Relaxed surfaces of SrAc2Bi9 (P4/mmm)

Miller indices refer to the conventional cell with roughly a = 5.0 Å, c = 15.7 Å. A slab's termination, or an adsorbate's site, needn't be the most stable one. Unless it was free, the lattice is the bulk crystal's, which may come from another functional.

A (215) slab (12 Ac, 54 Bi and 6 Sr atoms), relaxed in r2SCAN+rVV10 with the first 28 atoms held:
72
Lattice="11.2446 0 0 0 18.957 0 0 0 26.3744" pbc="T T F"
Bi 1.124 8.747 11.232
Bi 1.124 18.279 11.193
Sr 2.249 2.668 11.521
Bi 2.249 12.146 11.521
Bi 3.373 6.014 11.85
Bi 3.373 15.546 11.81
Ac 4.498 9.437 12.121
Bi 4.498 18.946 12.098
Bi 5.622 3.335 12.426
Bi 5.622 12.813 12.426
Ac 6.747 16.19 12.732
Bi 6.747 6.681 12.755
Bi 7.871 0.656 13.003
Bi 7.871 10.081 13.043
Sr 8.996 4.002 13.332
Bi 8.996 13.48 13.332
Bi 10.12 16.88 13.621
Bi 10.12 7.348 13.66
Bi 0 1.323 13.909
Ac 0 10.771 13.931
Bi 1.124 4.669 14.237
Bi 1.124 14.147 14.237
Ac 2.249 17.524 14.543
Bi 2.249 8.015 14.565
Bi 3.373 1.99 14.814
Bi 3.373 11.415 14.853
Sr 4.498 5.336 15.142
Bi 4.498 14.814 15.142
Sr 0.09 18.673 8.128
Bi 1.189 3.117 8.213
Bi 0.333 9.634 8.239
Bi 1.212 12.859 8.336
Bi 2.254 15.929 8.418
Bi 3.599 9.939 8.683
Bi 3.306 0.758 8.782
Ac 2.279 6.617 8.786
Bi 4.484 3.881 9.088
Bi 5.632 7.341 9.329
Ac 4.521 13.392 9.32
Bi 5.551 16.847 9.368
Bi 6.855 10.73 9.662
Sr 6.707 1.215 9.824
Bi 7.672 4.624 10.04
Bi 7.925 14.062 9.969
Bi 8.772 17.303 10.036
Bi 10.051 11.526 10.384
Bi 10.137 2.048 10.461
Ac 8.946 8.053 10.474
Bi 11.161 5.297 10.925
Ac 11.23 14.891 11.042
Bi 5.635 18.181 15.384
Ac 6.737 12.15 15.62
Bi 5.694 8.654 15.669
Bi 7.936 6.174 16.019
Ac 8.974 18.936 16.144
Bi 6.72 2.862 16.152
Bi 7.863 15.493 16.313
Bi 8.978 9.421 16.386
Bi 9.928 3.373 16.633
Bi 10.01 12.724 16.749
Sr 0.058 6.636 16.844
Bi 11.117 16.189 16.92
Bi 1.043 10.026 17.298
Ac 2.164 13.48 17.301
Bi 0.844 0.335 17.41
Bi 2.171 3.824 17.503
Bi 3.466 7.565 17.754
Ac 4.159 1.023 17.872
Bi 4.227 10.558 17.985
Bi 3.366 16.639 17.984
Bi 5.618 14.49 18.264
Bi 5.07 4.407 18.423

A (100) slab (6 Ac, 27 Bi and 3 Sr atoms), relaxed in r2SCAN+rVV10 with the first 18 atoms held:
36
Lattice="5.0288 0 0 0 15.2619 0 0 0 30.8863" pbc="T T F"
Bi 2.514 0 12.929
Bi 0 2.499 12.929
Bi 2.514 5.066 12.929
Bi 0 7.631 12.929
Bi 2.514 10.196 12.929
Bi 0 12.763 12.929
Sr 0 0 15.443
Bi 2.514 2.499 15.443
Ac 0 5.094 15.443
Bi 2.514 7.631 15.443
Ac 0 10.168 15.443
Bi 2.514 12.763 15.443
Bi 2.514 0 17.958
Bi 0 2.499 17.958
Bi 2.514 5.066 17.958
Bi 0 7.631 17.958
Bi 2.514 10.196 17.958
Bi 0 12.763 17.958
Bi 2.514 10.853 7.796
Bi 0 12.708 7.905
Bi 2.514 5.116 8.043
Bi 2.514 2.752 9.993
Bi 2.514 7.497 10.007
Bi 2.514 12.783 10.293
Sr 0 0.164 10.389
Ac 0 10.125 10.484
Ac 0 5.108 10.556
Ac 0 5.09 20.422
Ac 0 10.229 20.377
Sr 0 15.172 20.439
Bi 2.514 2.507 20.582
Bi 2.514 12.715 20.574
Bi 2.514 7.649 20.884
Bi 0 7.67 22.792
Bi 0 2.493 23.03
Bi 2.514 0.662 23.107
